Relaxed structures from a DFT study of gaseous Ir(Me-amd)(cod); name: (1,5-cyclooctadiene)(N,N'-dimethylacetamidinato)iridium

They can include metastable forms and fragments. An ion may have rearranged or come apart. Learned potentials proposed many of the starting structures.

The neutral form of Ir(Me-amd)(cod) (12 C, 21 H, 1 Ir and 2 N atoms, singlet), relaxed in ωB97X-D3(BJ):
36
pbc="F F F"
Ir 0.215 0.014 0.064
C 0.908 1.967 -2.508
N 0.775 1.645 -1.108
C 0.302 2.503 -0.205
C -0.035 3.935 -0.509
N 0.133 1.897 0.967
C -0.541 2.495 2.095
H 1.359 1.11 -3.029
H -0.063 2.18 -2.996
H 1.569 2.836 -2.673
H -0.241 4.509 0.403
H 0.794 4.411 -1.053
H -0.923 3.975 -1.159
H -0.541 1.775 2.926
H -1.595 2.756 1.882
H -0.026 3.405 2.452
C -1.536 -2.166 -1.036
C -1.682 -2.348 0.486
C -1.03 -1.196 1.247
C 0.309 -1.244 1.729
C 1.261 -2.407 1.513
C 1.307 -2.848 0.039
C 1.017 -1.678 -0.897
C -0.283 -1.386 -1.399
H -1.56 -3.141 -1.557
H -2.397 -1.592 -1.414
H -1.245 -3.305 0.81
H -2.75 -2.404 0.75
H -1.729 -0.557 1.803
H 0.538 -0.64 2.618
H 1.004 -3.257 2.173
H 2.264 -2.069 1.819
H 2.299 -3.265 -0.192
H 0.591 -3.663 -0.149
H 1.867 -1.359 -1.514
H -0.335 -0.889 -2.377

The cation of Ir(Me-amd)(cod) (12 C, 21 H, 1 Ir and 2 N atoms, charge +1, doublet), relaxed in ωB97X-D3(BJ):
36
pbc="F F F"
Ir 0.008 0.053 0
C 0.941 1.929 -2.502
N 0.577 1.638 -1.132
C 0.153 2.548 -0.248
C 0.234 4.028 -0.429
N -0.351 1.889 0.797
C -0.698 2.469 2.079
H 1.477 1.069 -2.925
H 0.051 2.124 -3.125
H 1.606 2.805 -2.56
H -0.138 4.566 0.45
H 1.279 4.323 -0.613
H -0.356 4.328 -1.309
H -1.242 1.722 2.672
H -1.354 3.345 1.959
H 0.2 2.772 2.643
C -1.613 -2.306 -0.989
C -1.64 -2.511 0.537
C -1.06 -1.317 1.286
C 0.269 -1.219 1.731
C 1.351 -2.241 1.452
C 1.336 -2.742 -0.004
C 0.892 -1.659 -0.979
C -0.421 -1.494 -1.451
H -1.624 -3.276 -1.517
H -2.523 -1.776 -1.308
H -1.105 -3.425 0.827
H -2.679 -2.657 0.863
H -1.79 -0.684 1.807
H 0.468 -0.544 2.573
H 1.255 -3.083 2.159
H 2.322 -1.769 1.67
H 2.347 -3.072 -0.284
H 0.693 -3.626 -0.115
H 1.686 -1.23 -1.605
H -0.549 -0.978 -2.411

The anion of Ir(Me-amd)(cod) (12 C, 21 H, 1 Ir and 2 N atoms, charge -1, doublet), relaxed in ωB97X-D3(BJ):
36
pbc="F F F"
Ir 0.123 0.055 0.032
C 1.076 1.912 -2.466
N 0.673 1.623 -1.127
C 0.416 2.593 -0.18
C -0.153 3.939 -0.517
N 0.039 1.87 0.934
C -0.495 2.47 2.114
H 1.232 0.967 -3.012
H 0.326 2.498 -3.043
H 2.033 2.478 -2.513
H -0.122 4.622 0.347
H 0.396 4.416 -1.344
H -1.223 3.849 -0.835
H -0.698 1.685 2.862
H -1.451 3.014 1.95
H 0.211 3.192 2.584
C -1.551 -2.23 -1.022
C -1.684 -2.378 0.505
C -1.068 -1.181 1.235
C 0.298 -1.182 1.697
C 1.261 -2.341 1.482
C 1.324 -2.77 0.003
C 0.984 -1.603 -0.927
C -0.356 -1.368 -1.407
H -1.516 -3.224 -1.517
H -2.451 -1.722 -1.408
H -1.212 -3.316 0.848
H -2.75 -2.47 0.778
H -1.783 -0.602 1.835
H 0.507 -0.604 2.609
H 1.017 -3.206 2.136
H 2.261 -1.992 1.792
H 2.335 -3.148 -0.23
H 0.643 -3.618 -0.185
H 1.802 -1.305 -1.598
H -0.445 -0.925 -2.41
